Relaxed structures from a DFT study of these cases:
- Cu on In's site with added H near the interface of amorphous Al2O3 on bixbyite In2O3(001)
- Cu on In's site near the interface of amorphous Al2O3 on bixbyite In2O3(001)

They can include metastable forms and reference structures, such as a clean host or a free molecule. Learned potentials proposed many of the starting structures, and made any amorphous part.

A periodic cell (Al44CuIn47O138, charge +1, net moment 1 μB), relaxed in r2SCAN:
230
Lattice="10.1571 0 0 0 10.1571 0 0 0 26.5713" pbc="T T T"
O 6.704 4.117 0.061
O 2.122 4.529 0.155
O 3.908 9.343 0.321
In 0.195 4.94 1.01
In 2.639 7.72 0.98
In 0.224 9.792 1.076
In 7.964 2.707 1.176
In 2.767 2.765 1.185
In 5.319 5.404 1.176
In 7.638 7.713 1.184
In 5.272 0.494 1.301
O 9.337 1.222 2.091
O 1.224 6.407 2.123
O 6.347 9.073 2.146
O 4.277 3.969 2.193
O 4.016 6.746 2.31
O 1.737 9.135 2.417
O 3.683 1.301 2.55
O 8.832 4.149 2.483
O 6.781 6.283 2.503
O 9.106 8.634 2.478
O 6.544 1.712 2.598
O 1.422 3.619 2.597
In 2.706 5.209 3.314
In 7.867 0.109 3.359
In 10.044 2.68 3.692
In 0.518 7.739 3.674
In 5.549 7.714 3.68
In 4.966 2.654 3.77
In 2.695 0.133 4.009
In 7.833 5.21 4.055
O 4.043 8.7 4.744
O 1.4 1.703 4.824
O 6.498 3.653 4.83
O 9.143 6.799 4.818
O 8.803 1.265 4.882
O 3.712 4.122 4.882
O 1.774 6.344 4.86
O 6.83 9.164 4.857
O 6.377 6.419 5.239
O 1.288 9.104 5.219
O 4.147 1.312 5.273
O 9.255 4.025 5.253
In 2.74 2.693 6.233
In 0.206 5.574 6.232
In 2.722 7.762 6.222
In 7.804 7.769 6.237
In 5.278 9.953 6.221
In 0.208 0.502 6.258
In 7.838 2.689 6.253
In 5.286 4.88 6.251
O 6.402 1.344 7.186
O 1.321 4.039 7.171
O 4.158 6.428 7.191
O 9.232 9.124 7.197
O 3.69 9.196 7.538
O 1.765 1.284 7.582
O 4.106 3.644 7.641
O 6.884 4.118 7.582
O 8.788 6.353 7.596
O 1.39 6.807 7.638
O 6.46 8.739 7.634
O 9.169 1.761 7.703
In 7.809 0.154 8.435
In 2.747 5.228 8.424
In 0.564 2.743 8.809
In 5.629 2.688 8.786
In 10.005 7.748 8.783
In 4.92 7.787 8.764
In 2.714 0.16 9.104
In 7.841 5.225 9.147
O 6.489 6.809 9.85
O 4.057 1.728 9.919
O 1.825 4.099 9.913
O 1.357 8.75 9.877
O 6.865 1.29 9.959
O 3.699 6.386 9.954
O 8.75 9.134 9.95
O 9.278 3.769 10.057
O 6.412 4.056 10.315
O 4.112 9.145 10.314
O 1.273 1.326 10.355
O 9.29 6.346 10.423
In 5.206 0.542 11.325
In 2.665 2.705 11.302
In 7.827 2.74 11.335
Cu 0.128 4.977 11.321
In 5.265 5.596 11.288
In 2.686 7.798 11.265
In 7.744 7.768 11.331
In 0.131 9.976 11.321
O 4.124 4.04 12.162
O 1.134 6.353 12.242
O 6.277 9.134 12.228
O 9.187 1.352 12.383
O 6.402 1.819 12.633
O 1.221 3.749 12.577
O 6.756 6.385 12.636
O 8.681 4.119 12.718
O 3.973 6.867 12.689
O 9.096 8.756 12.67
O 1.678 9.116 12.663
O 3.561 1.339 12.838
In 2.664 5.262 13.323
In 7.663 0.141 13.427
In 4.893 2.768 13.838
In 0.391 7.682 13.81
In 9.95 2.8 13.897
In 5.456 7.772 13.937
In 7.836 5.325 14.185
In 2.497 0.093 14.261
O 3.733 4.272 14.788
O 8.888 6.991 14.911
O 6.932 8.983 14.873
O 4.102 9.092 15.007
O 1.032 1.488 15.074
O 6.664 3.606 15.086
O 8.638 1.146 15.199
O 5.756 1.292 15.188
O 2.019 6.345 15.187
O 6.031 6.176 15.273
O 9.314 4.175 15.408
O 1.05 8.961 15.422
Al 7.219 2.038 15.777
Al 7.961 8.112 15.935
Al 4.715 0.215 16.069
Al 10.085 0.225 16.083
O 3.293 1.226 16.32
Al 5.974 4.758 16.259
Al 3.034 4.999 16.258
O 1.59 3.951 16.474
Al 1.665 7.393 16.632
Al 1.858 2.154 16.743
Al 0.033 4.822 16.775
O 9.085 9.098 16.919
O 4.575 4.121 17.129
O 0.139 6.556 17.256
O 7.006 7.651 17.343
O 7.426 4.902 17.379
O 0.558 1.14 17.532
O 7.287 2.12 17.546
O 2.993 6.286 17.544
O 5.593 9.999 17.524
O 1.403 8.599 17.975
Al 9.808 8.145 18.326
Al 7.98 3.521 18.421
O 9.745 4.006 18.4
Al 7.428 6.335 18.382
O 2.37 2.822 18.533
Al 5.832 8.447 18.468
Al 4.093 3.237 18.571
Al 6.494 0.885 18.693
O 4.148 8.225 18.946
O 5.914 6.519 19.236
Al 0.696 0.732 19.265
Al 3.745 6.423 19.263
Al 2.537 8.769 19.283
O 4.968 1.853 19.375
O 8.732 6.971 19.433
Al 1.048 3.599 19.476
O 6.795 9.441 19.566
O 9.703 9.532 19.618
O 6.873 3.96 19.709
O 4.154 4.597 19.689
O 2.391 0.292 19.771
O 7.671 1.478 20.018
O 2.143 7.255 20.095
O 0.237 2.187 20.22
Al 5.85 5.303 20.597
Al 8.195 9.884 20.64
O 1.774 4.72 20.65
Al 3.891 1.019 20.752
Al 6.457 2.586 20.894
O 4.333 6.348 21.193
Al 8.448 6.818 21.232
Al 1.493 6.321 21.432
O 3.053 2.43 21.529
Al 3.574 4.231 21.477
Al 9.269 2.303 21.642
O 5.521 1.214 21.711
O 7.165 5.76 21.745
O 5.39 3.938 21.775
O 7.855 8.419 21.788
O 3.696 9.49 21.757
O 9.106 0.564 22.044
O 9.939 6.156 21.955
O 7.746 3.026 22.063
Al 3.949 7.737 22.176
O 0.175 3.385 22.622
O 2.307 7.305 22.729
Al 1.872 2.794 22.92
O 1.45 0.917 22.97
Al 6.819 4.23 23.074
O 2.798 4.456 23.078
Al 2.903 10.127 23.192
Al 6.963 8.335 23.339
Al 10.109 0.05 23.401
Al 5.696 1.166 23.447
Al 9.871 4.974 23.383
O 5.215 7.827 23.473
O 0.056 8.538 23.947
O 6.888 10.036 24.002
O 4.091 0.869 24.127
O 6.17 2.705 24.124
O 8.309 4.707 24.124
O 5.909 5.34 24.252
O 0.847 5.807 24.495
O 7.863 7.332 24.454
Al 1.712 7.593 24.477
O 2.531 9.221 24.611
O 1.732 2.982 24.695
O 9.477 1.03 24.803
Al 2.468 4.765 24.94
Al 4.909 6.67 24.863
O 3.179 6.65 25.243
Al 7.895 0.392 25.395
Al 7.423 5.694 25.366
Al 9.389 7.759 25.393
Al 0.501 2.156 25.604
O 4.291 4.365 25.595
Al 3.239 0.357 25.744
Al 5.539 3.001 25.733
O 6.021 6.801 26.303
O 0.881 7.996 26.288
O 8.571 9.166 26.324
O 6.875 1.362 26.425
O 1.614 1.049 26.547
O 4.276 1.865 26.474
O 8.794 6.322 26.537
O 9.67 3.204 26.563

A periodic cell (Al44CuIn47O138, charge -2), relaxed in r2SCAN:
230
Lattice="10.1571 0 0 0 10.1571 0 0 0 26.5713" pbc="T T T"
O 6.495 4.024 0.112
O 1.93 4.501 0.194
O 3.864 9.443 0.335
In 2.647 7.743 0.939
In 7.863 2.685 1.13
In 0.083 4.946 1.063
In 0.199 9.818 1.07
In 2.697 2.802 1.213
In 5.333 5.426 1.246
In 7.597 7.742 1.151
In 5.263 0.555 1.263
O 9.304 1.238 2.087
O 1.19 6.431 2.123
O 6.301 9.089 2.129
O 4.192 4.024 2.215
O 3.995 6.786 2.315
O 1.716 9.16 2.401
O 3.644 1.341 2.536
O 8.734 4.136 2.469
O 6.78 6.327 2.513
O 9.069 8.655 2.458
O 6.49 1.734 2.621
O 1.357 3.643 2.649
In 7.824 0.124 3.34
In 2.652 5.245 3.325
In 9.978 2.679 3.69
In 0.484 7.764 3.658
In 5.509 7.757 3.679
In 4.912 2.683 3.775
In 2.659 0.159 3.999
In 7.793 5.23 4.065
O 1.357 1.72 4.831
O 6.449 3.683 4.826
O 9.102 6.82 4.784
O 3.997 8.73 4.753
O 6.785 9.193 4.849
O 8.748 1.28 4.87
O 3.661 4.146 4.9
O 1.731 6.371 4.873
O 9.218 4.043 5.246
O 6.319 6.445 5.229
O 1.249 9.124 5.208
O 4.099 1.338 5.272
In 0.164 5.596 6.237
In 2.675 7.788 6.237
In 7.761 7.792 6.221
In 5.236 9.983 6.226
In 0.17 0.52 6.252
In 2.694 2.715 6.251
In 7.793 2.719 6.255
In 5.231 4.91 6.262
O 6.349 1.383 7.181
O 1.28 4.064 7.203
O 4.102 6.451 7.203
O 9.191 9.138 7.175
O 8.738 6.369 7.52
O 3.649 9.227 7.547
O 1.733 1.297 7.598
O 6.821 4.152 7.568
O 6.42 8.772 7.625
O 9.144 1.761 7.652
O 4.052 3.669 7.666
O 1.348 6.83 7.651
In 7.772 0.2 8.417
In 2.688 5.239 8.473
In 0.526 2.747 8.828
In 5.598 2.736 8.811
In 4.87 7.813 8.767
In 9.956 7.801 8.775
In 2.701 0.192 9.137
In 7.817 5.275 9.121
O 6.416 6.849 9.83
O 6.836 1.334 9.947
O 9.165 3.749 9.876
O 1.35 8.771 9.883
O 8.744 9.274 9.943
O 4.042 1.758 9.953
O 1.788 4.095 10.002
O 3.66 6.392 9.971
O 6.399 4.092 10.321
O 9.175 6.516 10.3
O 4.099 9.162 10.333
O 1.281 1.362 10.382
Cu 0.193 5.067 11.106
In 5.234 0.556 11.321
In 7.886 2.786 11.304
In 5.279 5.631 11.288
In 2.664 7.79 11.296
In 7.757 7.803 11.273
In 0.14 10.001 11.313
In 2.672 2.717 11.388
O 4.2 4.055 12.212
O 6.316 9.15 12.22
O 1.253 6.386 12.311
O 9.235 1.369 12.388
O 6.482 1.829 12.617
O 6.823 6.382 12.607
O 8.818 4.093 12.698
O 4.038 6.896 12.697
O 9.118 8.768 12.659
O 1.697 9.183 12.669
O 3.69 1.293 12.859
O 1.649 3.502 13.06
In 7.718 0.157 13.416
In 2.748 5.276 13.395
In 4.975 2.778 13.803
In 0.425 7.693 13.767
In 10.054 2.785 13.89
In 5.536 7.781 13.897
In 7.943 5.304 14.129
In 2.56 0.087 14.263
O 4.138 4.534 14.897
O 8.967 6.968 14.896
O 6.984 8.998 14.866
O 6.732 3.605 15.031
O 4.164 9.081 15.009
O 1.058 1.384 15.119
O 8.677 1.112 15.221
O 5.808 1.311 15.193
O 2.098 6.264 15.261
O 6.262 6.277 15.28
O 9.354 4.118 15.419
O 1.125 8.873 15.456
Al 7.283 2.052 15.766
Al 7.941 8.021 15.906
Al 4.779 0.21 16.052
Al 10.112 0.153 16.085
Al 5.849 4.764 16.065
O 3.354 1.216 16.309
Al 3.097 4.994 16.311
O 1.676 3.893 16.445
Al 1.694 7.37 16.642
Al 1.889 2.081 16.74
Al 0.102 4.781 16.741
O 9.108 9.011 16.896
O 4.617 4.081 17.181
O 7.364 4.894 17.33
O 0.186 6.498 17.258
O 7.002 7.672 17.372
O 0.59 1.062 17.543
O 7.323 2.091 17.549
O 5.614 10.004 17.534
O 3.046 6.271 17.597
O 1.409 8.531 18.042
Al 7.957 3.553 18.349
O 9.748 3.953 18.335
Al 7.383 6.303 18.35
Al 9.806 8.072 18.318
O 2.393 2.748 18.52
Al 5.827 8.454 18.477
Al 4.108 3.197 18.583
Al 6.529 0.874 18.703
O 4.157 8.23 18.982
O 5.892 6.485 19.239
Al 0.698 0.654 19.267
Al 3.796 6.406 19.302
O 4.99 1.823 19.406
Al 1.033 3.534 19.409
O 8.719 6.916 19.404
Al 2.532 8.702 19.363
O 6.784 9.429 19.588
O 9.686 9.47 19.621
O 6.891 3.908 19.703
O 4.178 4.561 19.701
O 2.386 0.242 19.812
O 7.69 1.436 20.065
O 0.231 2.127 20.178
O 2.214 7.194 20.203
O 1.76 4.669 20.506
Al 5.885 5.27 20.609
Al 8.191 9.822 20.662
Al 3.905 0.979 20.776
Al 6.442 2.553 20.903
O 4.382 6.331 21.218
Al 8.514 6.776 21.219
Al 3.583 4.187 21.421
O 3.069 2.413 21.548
Al 9.214 2.246 21.563
Al 1.628 6.158 21.555
O 5.516 1.196 21.741
O 7.256 5.68 21.689
O 5.391 3.917 21.782
O 7.84 8.357 21.788
O 3.713 9.484 21.787
O 9.115 0.517 22.034
O 10.011 6.131 21.957
O 7.716 2.952 22.094
Al 3.976 7.72 22.215
O 0.114 3.364 22.525
Al 1.796 2.821 22.837
O 2.352 7.328 22.801
O 1.445 0.941 22.944
O 2.573 4.619 22.855
Al 6.883 4.214 23.083
Al 2.901 10.152 23.201
Al 6.911 8.285 23.349
Al 10.121 0.057 23.403
Al 9.911 4.957 23.365
Al 5.703 1.172 23.483
O 5.188 7.754 23.524
O 0.081 8.551 23.939
O 6.877 10.012 23.988
O 4.081 0.907 24.127
O 8.389 4.67 24.138
O 6.09 5.395 24.142
O 6.136 2.72 24.164
O 7.926 7.362 24.426
O 0.818 5.854 24.519
Al 1.725 7.67 24.505
O 1.65 3.075 24.611
O 2.478 9.319 24.64
O 9.465 1.034 24.787
Al 4.809 6.346 24.894
Al 2.335 4.822 25.05
Al 7.458 5.782 25.256
Al 7.901 0.339 25.387
O 4.124 4.571 25.37
O 3.108 6.782 25.384
Al 9.427 7.752 25.389
Al 0.449 2.221 25.585
Al 5.269 3.245 25.601
Al 3.209 0.445 25.75
O 6.007 6.725 26.275
O 0.86 8.047 26.303
O 8.591 9.13 26.302
O 4.211 1.982 26.433
O 1.577 1.135 26.527
O 6.918 1.173 26.516
O 9.566 3.208 26.545
O 8.772 6.325 26.527

A periodic cell (Al44CuIn47O138, charge -2), relaxed in r2SCAN:
230
Lattice="10.1571 0 0 0 10.1571 0 0 0 26.5713" pbc="T T T"
O 6.546 4.008 0.121
O 1.938 4.501 0.176
O 3.865 9.407 0.326
In 2.638 7.715 0.934
In 0.092 4.927 1.047
In 0.2 9.793 1.081
In 7.872 2.663 1.151
In 2.708 2.797 1.194
In 5.312 5.395 1.206
In 7.595 7.712 1.151
In 5.257 0.527 1.267
O 9.306 1.214 2.097
O 1.186 6.411 2.122
O 6.303 9.066 2.128
O 4.199 3.999 2.217
O 3.991 6.76 2.298
O 1.718 9.132 2.404
O 3.642 1.321 2.53
O 8.75 4.123 2.474
O 6.764 6.295 2.501
O 9.068 8.629 2.458
O 6.49 1.708 2.625
O 1.366 3.621 2.638
In 7.825 0.103 3.344
In 2.653 5.224 3.32
In 9.985 2.667 3.691
In 0.486 7.742 3.659
In 5.505 7.73 3.668
In 4.913 2.665 3.772
In 2.659 0.142 3.995
In 7.791 5.214 4.056
O 3.999 8.71 4.746
O 1.36 1.706 4.83
O 6.45 3.667 4.824
O 9.101 6.803 4.783
O 6.784 9.173 4.846
O 8.75 1.265 4.871
O 3.662 4.13 4.899
O 1.734 6.352 4.87
O 9.219 4.029 5.246
O 6.32 6.429 5.225
O 1.25 9.109 5.207
O 4.099 1.322 5.27
In 2.696 2.702 6.25
In 0.165 5.582 6.235
In 2.678 7.774 6.233
In 7.761 7.777 6.218
In 5.238 9.968 6.22
In 0.172 0.507 6.251
In 7.795 2.707 6.253
In 5.233 4.896 6.258
O 6.349 1.371 7.179
O 1.284 4.053 7.202
O 4.105 6.439 7.201
O 9.191 9.127 7.172
O 8.74 6.358 7.52
O 3.651 9.216 7.543
O 1.735 1.287 7.596
O 6.823 4.142 7.567
O 1.349 6.819 7.649
O 6.423 8.761 7.622
O 9.146 1.751 7.653
O 4.054 3.658 7.665
In 7.771 0.192 8.414
In 2.692 5.231 8.47
In 0.527 2.74 8.825
In 5.602 2.73 8.81
In 4.871 7.805 8.763
In 9.959 7.793 8.771
In 2.705 0.187 9.133
In 7.818 5.269 9.12
O 6.418 6.845 9.83
O 6.841 1.33 9.946
O 9.169 3.745 9.877
O 1.352 8.768 9.877
O 8.745 9.269 9.94
O 4.044 1.755 9.954
O 1.79 4.091 10
O 3.662 6.386 9.971
O 6.401 4.089 10.323
O 9.175 6.513 10.299
O 4.103 9.159 10.329
O 1.286 1.36 10.379
Cu 0.2 5.067 11.1
In 5.237 0.555 11.318
In 7.891 2.787 11.305
In 5.283 5.632 11.289
In 2.667 7.789 11.29
In 7.757 7.801 11.27
In 0.14 10.002 11.304
In 2.673 2.716 11.387
O 4.202 4.058 12.212
O 6.317 9.152 12.219
O 1.257 6.386 12.307
O 9.242 1.371 12.387
O 6.485 1.831 12.615
O 6.825 6.385 12.61
O 8.818 4.093 12.709
O 4.04 6.901 12.699
O 9.117 8.77 12.653
O 1.699 9.186 12.658
O 3.692 1.297 12.86
O 1.651 3.504 13.061
In 7.722 0.162 13.41
In 2.752 5.277 13.395
In 4.98 2.784 13.8
In 0.423 7.696 13.753
In 10.057 2.792 13.898
In 5.536 7.789 13.898
In 7.946 5.31 14.136
In 2.554 0.092 14.252
O 4.142 4.535 14.901
O 8.972 6.974 14.898
O 6.987 9.006 14.861
O 6.738 3.615 15.031
O 4.16 9.104 15.014
O 1.072 1.396 15.127
O 8.685 1.125 15.214
O 5.81 1.327 15.196
O 2.106 6.275 15.256
O 6.259 6.283 15.281
O 9.361 4.123 15.438
O 1.117 8.885 15.435
Al 7.29 2.064 15.765
Al 7.949 8.035 15.901
Al 4.772 0.237 16.056
Al 10.118 0.17 16.086
Al 5.851 4.77 16.067
Al 3.104 5.005 16.312
O 3.36 1.244 16.353
O 1.682 3.909 16.45
Al 1.695 7.386 16.622
Al 1.888 2.105 16.755
Al 0.11 4.793 16.759
O 9.109 9.03 16.892
O 4.622 4.099 17.195
O 7.382 4.9 17.331
O 0.197 6.517 17.264
O 7.005 7.679 17.361
O 0.583 1.091 17.55
O 7.342 2.105 17.547
O 5.628 10.022 17.523
O 3.054 6.286 17.592
O 1.415 8.574 17.994
Al 7.383 6.313 18.342
Al 9.815 8.098 18.309
Al 7.977 3.564 18.357
O 9.771 3.989 18.377
O 2.385 2.795 18.55
Al 5.84 8.477 18.456
Al 4.111 3.21 18.597
Al 6.536 0.889 18.697
O 4.175 8.246 18.963
O 5.884 6.48 19.225
Al 0.702 0.688 19.276
Al 3.822 6.42 19.285
Al 2.552 8.745 19.297
O 4.994 1.827 19.4
O 8.713 6.941 19.395
Al 1.055 3.573 19.475
O 6.799 9.436 19.573
O 9.701 9.489 19.621
O 6.896 3.912 19.699
O 4.17 4.566 19.723
O 2.398 0.265 19.793
O 7.691 1.44 20.054
O 2.186 7.239 20.116
O 0.243 2.154 20.205
O 1.778 4.701 20.634
Al 5.877 5.26 20.594
Al 8.194 9.848 20.656
Al 3.915 0.993 20.772
Al 6.469 2.556 20.905
O 4.364 6.337 21.206
Al 8.472 6.806 21.204
Al 1.539 6.298 21.444
O 3.071 2.412 21.534
Al 3.596 4.206 21.486
Al 9.267 2.264 21.616
O 5.531 1.198 21.74
O 7.232 5.702 21.678
O 5.416 3.913 21.781
O 7.827 8.384 21.785
O 3.717 9.474 21.775
O 9.973 6.163 21.929
O 9.124 0.527 22.039
O 7.752 2.972 22.088
Al 3.98 7.713 22.219
O 0.179 3.377 22.563
O 2.332 7.297 22.746
O 1.452 0.92 22.942
Al 1.864 2.793 22.907
Al 6.883 4.216 23.076
O 2.769 4.46 23.058
Al 2.907 10.134 23.191
Al 9.919 4.969 23.35
Al 6.907 8.29 23.35
Al 10.127 0.04 23.404
Al 5.699 1.169 23.484
O 5.189 7.749 23.522
O 0.085 8.53 23.928
O 6.872 10.01 23.994
O 4.075 0.895 24.122
O 8.395 4.68 24.117
O 6.087 5.386 24.141
O 6.14 2.715 24.162
O 7.928 7.362 24.417
O 0.853 5.824 24.477
Al 1.725 7.625 24.484
O 2.493 9.276 24.617
O 1.673 2.99 24.677
O 9.463 1.009 24.789
Al 4.827 6.341 24.908
Al 2.398 4.767 25.016
Al 7.466 5.776 25.249
O 3.121 6.75 25.333
Al 7.896 0.326 25.394
Al 9.427 7.75 25.387
O 4.191 4.575 25.527
Al 0.445 2.174 25.613
Al 5.313 3.211 25.635
Al 3.205 0.409 25.746
O 6.032 6.727 26.273
O 0.869 8.016 26.286
O 8.593 9.119 26.307
O 4.22 1.947 26.433
O 1.571 1.077 26.546
O 6.91 1.167 26.515
O 8.785 6.313 26.512
O 9.568 3.177 26.557

A periodic cell (Al44CuIn47O138, charge -1, net moment 1 μB), relaxed in r2SCAN:
230
Lattice="10.1571 0 0 0 10.1571 0 0 0 26.5713" pbc="T T T"
O 6.493 4.032 0.121
O 1.96 4.51 0.244
O 3.888 9.474 0.342
In 2.681 7.769 0.949
In 7.882 2.697 1.123
In 0.096 4.959 1.083
In 7.615 7.76 1.147
In 0.22 9.836 1.068
In 2.715 2.795 1.234
In 5.295 0.575 1.255
In 5.359 5.441 1.26
O 9.324 1.247 2.094
O 1.212 6.444 2.131
O 6.321 9.101 2.135
O 4.212 4.036 2.221
O 4.019 6.798 2.329
O 1.733 9.175 2.406
O 3.67 1.345 2.543
O 8.748 4.141 2.476
O 6.807 6.343 2.523
O 9.088 8.665 2.466
O 6.514 1.744 2.625
O 1.375 3.646 2.67
In 7.842 0.129 3.341
In 2.672 5.25 3.324
In 9.992 2.679 3.695
In 0.5 7.77 3.659
In 5.537 7.764 3.683
In 4.93 2.687 3.774
In 2.679 0.159 4.002
In 7.809 5.231 4.07
O 1.369 1.709 4.828
O 6.466 3.68 4.831
O 9.122 6.82 4.801
O 4.018 8.727 4.756
O 8.765 1.276 4.88
O 3.679 4.145 4.898
O 1.748 6.372 4.871
O 6.809 9.191 4.857
O 6.342 6.442 5.238
O 1.266 9.12 5.211
O 4.119 1.334 5.273
O 9.224 4.041 5.25
In 2.705 2.708 6.239
In 0.179 5.593 6.231
In 2.691 7.782 6.232
In 7.779 7.784 6.233
In 5.248 9.972 6.228
In 0.183 0.511 6.258
In 7.806 2.707 6.257
In 5.254 4.899 6.26
O 6.369 1.363 7.184
O 1.287 4.052 7.169
O 4.123 6.442 7.194
O 9.206 9.129 7.187
O 3.663 9.211 7.545
O 1.742 1.289 7.586
O 4.077 3.653 7.645
O 6.846 4.133 7.575
O 8.752 6.357 7.555
O 1.36 6.82 7.643
O 6.43 8.755 7.63
O 9.147 1.758 7.675
In 7.784 0.173 8.428
In 2.711 5.229 8.438
In 0.531 2.747 8.821
In 5.598 2.705 8.8
In 4.888 7.795 8.772
In 9.966 7.759 8.79
In 2.69 0.165 9.121
In 7.831 5.235 9.142
O 6.443 6.816 9.836
O 4.041 1.719 9.927
O 1.831 4.062 9.913
O 1.342 8.748 9.879
O 8.733 9.196 9.944
O 6.832 1.297 9.953
O 9.214 3.749 9.98
O 3.667 6.384 9.955
O 6.391 4.063 10.309
O 4.091 9.14 10.326
O 1.26 1.326 10.358
O 9.225 6.428 10.359
In 5.2 0.533 11.333
In 2.658 2.695 11.33
In 7.831 2.739 11.315
Cu 0.123 5.009 11.259
In 5.254 5.596 11.285
In 2.66 7.779 11.287
In 7.745 7.766 11.298
In 0.124 9.977 11.318
O 4.154 4.018 12.162
O 6.283 9.122 12.227
O 1.177 6.379 12.267
O 9.184 1.335 12.38
O 6.418 1.801 12.639
O 6.774 6.373 12.62
O 1.324 3.659 12.693
O 8.674 4.062 12.725
O 3.994 6.853 12.688
O 9.094 8.747 12.66
O 1.678 9.146 12.665
O 3.608 1.298 12.845
In 2.67 5.231 13.321
In 7.672 0.124 13.427
In 4.913 2.743 13.845
In 0.396 7.675 13.779
In 9.983 2.776 13.875
In 5.489 7.743 13.919
In 7.854 5.297 14.154
In 2.54 0.059 14.266
O 3.775 4.255 14.788
O 8.903 6.97 14.889
O 6.955 8.958 14.884
O 4.132 9.036 15.009
O 1.047 1.423 15.071
O 6.681 3.572 15.105
O 8.658 1.107 15.211
O 5.782 1.243 15.214
O 2.068 6.289 15.215
O 6.078 6.159 15.267
O 9.313 4.141 15.389
O 1.079 8.895 15.436
Al 7.241 2.004 15.78
Al 7.984 8.075 15.942
Al 4.758 0.137 16.087
Al 10.11 0.183 16.073
Al 3.03 4.949 16.249
O 3.326 1.162 16.288
Al 6.003 4.748 16.257
O 1.591 3.882 16.441
Al 1.651 7.342 16.627
Al 1.892 2.092 16.706
Al 0.046 4.788 16.73
O 9.121 9.064 16.926
O 4.602 4.098 17.109
O 0.109 6.521 17.218
O 7.437 4.884 17.399
O 7.053 7.612 17.363
O 0.607 1.084 17.522
O 7.296 2.061 17.557
O 2.858 6.155 17.603
O 5.561 9.898 17.588
O 1.457 8.524 18.014
O 9.75 3.955 18.337
Al 9.86 8.13 18.348
Al 7.989 3.483 18.4
Al 7.578 6.327 18.399
O 2.434 2.764 18.479
Al 4.15 3.197 18.541
Al 5.848 8.305 18.569
Al 6.51 0.815 18.707
O 4.139 8.005 18.984
Al 0.752 0.701 19.253
Al 2.587 8.716 19.342
O 5.008 1.821 19.38
Al 1.082 3.581 19.353
Al 3.381 6.239 19.36
O 6.194 6.594 19.401
O 8.888 6.954 19.452
O 4.275 4.569 19.641
O 6.811 9.407 19.601
O 9.738 9.53 19.611
O 6.926 3.905 19.721
O 2.452 0.265 19.767
O 7.716 1.441 20.046
O 0.294 2.18 20.166
O 1.874 4.851 20.281
O 2.101 7.309 20.277
Al 5.935 5.308 20.589
Al 8.233 9.83 20.654
Al 3.927 1.016 20.763
Al 6.478 2.564 20.907
O 4.285 6.265 21.21
Al 8.56 6.78 21.249
Al 3.67 4.249 21.403
Al 9.25 2.262 21.546
O 3.096 2.477 21.509
Al 1.658 6.166 21.625
O 5.531 1.222 21.732
O 7.302 5.674 21.733
O 5.434 3.944 21.78
O 7.895 8.368 21.799
O 3.74 9.496 21.771
O 9.165 0.534 22.019
O 10.048 6.118 21.997
O 7.749 2.946 22.102
Al 3.99 7.721 22.189
O 0.142 3.385 22.495
O 2.499 4.677 22.71
Al 1.823 2.855 22.806
O 2.395 7.356 22.85
O 1.494 0.97 22.941
Al 6.933 4.239 23.076
Al 2.939 -0.001 23.199
Al 6.946 8.294 23.342
Al 0.005 0.081 23.396
Al 9.955 4.952 23.394
Al 5.736 1.191 23.474
O 5.221 7.742 23.486
O 0.113 8.576 23.951
O 6.905 10.024 23.982
O 4.115 0.923 24.122
O 6.168 2.733 24.163
O 8.432 4.672 24.164
O 6.127 5.395 24.165
O 7.953 7.377 24.436
Al 1.76 7.707 24.534
O 1.66 3.144 24.589
O 0.853 5.876 24.555
O 2.504 9.353 24.654
O 9.498 1.058 24.781
Al 4.835 6.36 24.888
Al 2.333 4.864 25.125
O 4.116 4.586 25.301
Al 7.493 5.795 25.262
Al 7.932 0.357 25.376
O 3.14 6.813 25.436
Al 9.455 7.773 25.393
Al 0.477 2.253 25.574
Al 5.279 3.275 25.577
Al 3.241 0.476 25.748
O 6.026 6.738 26.285
O 0.886 8.076 26.32
O 8.619 9.151 26.306
O 4.233 2.011 26.431
O 1.604 1.173 26.524
O 6.952 1.179 26.519
O 8.798 6.343 26.541
O 9.596 3.227 26.555
